Relaxed structures from a DFT study of CH2C(C)N adsorbed on Al-terminated Al3Ta(110)

They can include metastable forms and reference structures, such as a clean host or a free molecule. Learned potentials proposed many of the starting structures, and made any amorphous part.

A slab (Al66C3H2NTa18), relaxed in rev-vdW-DF2 with the first 48 atoms held:
90
Lattice="10.8783 0 0 -2.7196 12.8247 0 0 0 25" pbc="T T F"
Al 1.36 2.138 6
Al 4.079 2.138 6
Al 6.799 2.138 6
Al 9.518 2.138 6
Al -1.36 6.412 6
Al 1.36 6.412 6
Al 4.079 6.412 6
Al 6.799 6.412 6
Al -1.36 10.687 6
Al 1.36 10.687 6
Al 4.079 10.687 6
Al 6.799 10.687 6
Al 0 0 7.36
Ta 2.72 0 7.36
Al 5.439 0 7.36
Ta 8.159 0 7.36
Ta 0 4.275 7.36
Al 2.72 4.275 7.36
Ta 5.439 4.275 7.36
Al 8.159 4.275 7.36
Al 0 8.55 7.36
Ta 2.72 8.55 7.36
Al 5.439 8.55 7.36
Ta 8.159 8.55 7.36
Al 1.36 2.138 8.72
Al 4.079 2.138 8.72
Al 6.799 2.138 8.72
Al 9.518 2.138 8.72
Al -1.36 6.412 8.72
Al 1.36 6.412 8.72
Al 4.079 6.412 8.72
Al 6.799 6.412 8.72
Al -1.36 10.687 8.72
Al 1.36 10.687 8.72
Al 4.079 10.687 8.72
Al 6.799 10.687 8.72
Ta 0 0 10.079
Al 2.72 0 10.079
Ta 5.439 0 10.079
Al 8.159 0 10.079
Al 0 4.275 10.079
Ta 2.72 4.275 10.079
Al 5.439 4.275 10.079
Ta 8.159 4.275 10.079
Ta 0 8.55 10.079
Al 2.72 8.55 10.079
Ta 5.439 8.55 10.079
Al 8.159 8.55 10.079
Al 1.355 2.146 11.399
Al 4.083 2.146 11.401
Al -1.357 6.41 11.414
Al 1.36 6.413 11.415
Al 4.077 6.414 11.416
Al 6.799 6.411 11.414
Al -1.364 10.683 11.409
Al 1.365 10.684 11.407
Al 4.085 10.694 11.439
Al 6.793 10.694 11.44
Al 6.805 2.126 11.464
Al 9.512 2.126 11.463
Ta 2.718 0.01 12.746
Ta 8.159 0.002 12.836
Ta 0 4.265 12.79
Ta 5.44 4.274 12.795
Ta 8.156 8.544 12.798
Ta 2.721 8.555 12.791
Al 0.041 0 12.929
Al 5.397 0.002 12.928
Al 2.719 4.278 13.004
Al 8.159 4.264 12.96
Al 0.001 8.545 13.005
Al 5.438 8.564 12.968
Al 1.392 2.125 14.039
Al 4.045 2.127 14.042
Al 1.327 10.711 14.049
Al -1.357 6.412 14.061
Al 1.36 6.41 14.052
Al 4.079 6.411 14.061
Al 6.795 6.413 14.068
Al -1.326 10.711 14.051
Al 3.954 10.683 14.117
Al 6.925 10.681 14.118
Al 6.696 2.192 14.197
Al 9.617 2.187 14.193
N 5.44 11.572 14.832
C 8.154 1.099 14.876
C 5.435 12.723 15.709
C 5.427 12.607 17.053
H 5.426 11.627 17.532
H 8.143 0.672 17.681

A slab (Al66C3H2NTa18), relaxed in rev-vdW-DF2 with the first 48 atoms held:
90
Lattice="10.8783 0 0 -2.7196 12.8247 0 0 0 25" pbc="T T F"
Al 1.36 2.138 6
Al 4.079 2.138 6
Al 6.799 2.138 6
Al 9.518 2.138 6
Al -1.36 6.412 6
Al 1.36 6.412 6
Al 4.079 6.412 6
Al 6.799 6.412 6
Al -1.36 10.687 6
Al 1.36 10.687 6
Al 4.079 10.687 6
Al 6.799 10.687 6
Al 0 0 7.36
Ta 2.72 0 7.36
Al 5.439 0 7.36
Ta 8.159 0 7.36
Ta 0 4.275 7.36
Al 2.72 4.275 7.36
Ta 5.439 4.275 7.36
Al 8.159 4.275 7.36
Al 0 8.55 7.36
Ta 2.72 8.55 7.36
Al 5.439 8.55 7.36
Ta 8.159 8.55 7.36
Al 1.36 2.138 8.72
Al 4.079 2.138 8.72
Al 6.799 2.138 8.72
Al 9.518 2.138 8.72
Al -1.36 6.412 8.72
Al 1.36 6.412 8.72
Al 4.079 6.412 8.72
Al 6.799 6.412 8.72
Al -1.36 10.687 8.72
Al 1.36 10.687 8.72
Al 4.079 10.687 8.72
Al 6.799 10.687 8.72
Ta 0 0 10.079
Al 2.72 0 10.079
Ta 5.439 0 10.079
Al 8.159 0 10.079
Al 0 4.275 10.079
Ta 2.72 4.275 10.079
Al 5.439 4.275 10.079
Ta 8.159 4.275 10.079
Ta 0 8.55 10.079
Al 2.72 8.55 10.079
Ta 5.439 8.55 10.079
Al 8.159 8.55 10.079
Al 6.789 2.14 11.391
Al 9.518 2.15 11.4
Al -1.355 6.41 11.413
Al 1.361 6.408 11.41
Al 4.081 6.417 11.404
Al 6.81 6.428 11.401
Al -1.355 10.672 11.424
Al 1.364 10.695 11.435
Al 4.075 10.687 11.412
Al 6.804 10.691 11.414
Al 1.37 2.106 11.493
Al 4.075 2.135 11.463
Ta 8.137 0.027 12.77
Ta 0.007 4.264 12.802
Ta 5.478 4.302 12.767
Ta 2.718 8.532 12.78
Ta 8.156 8.55 12.787
Ta -0.009 12.736 12.762
Al 10.853 0.018 12.935
Al 2.707 4.257 12.98
Al 8.196 4.312 12.966
Al -0.006 8.53 12.963
Al 5.439 8.555 12.999
Al 5.46 0.018 13.141
Al 6.915 2.207 14.002
Al 9.541 2.156 14.031
Al 4.084 6.409 14.037
Al 6.823 6.428 14.039
Al -1.341 6.409 14.064
Al 1.374 6.393 14.059
Al -1.521 10.648 14.104
Al 1.484 10.561 14.117
Al 4.112 10.696 14.055
Al 6.751 10.713 14.059
Al 1.332 2.108 14.283
Al 4.254 2.58 14.319
C 4.03 0.685 14.482
N -0.001 11.525 14.794
C 2.921 0.056 15.098
C 1.904 0.876 15.843
H 1.058 0.259 16.189
H 2.35 1.389 16.709
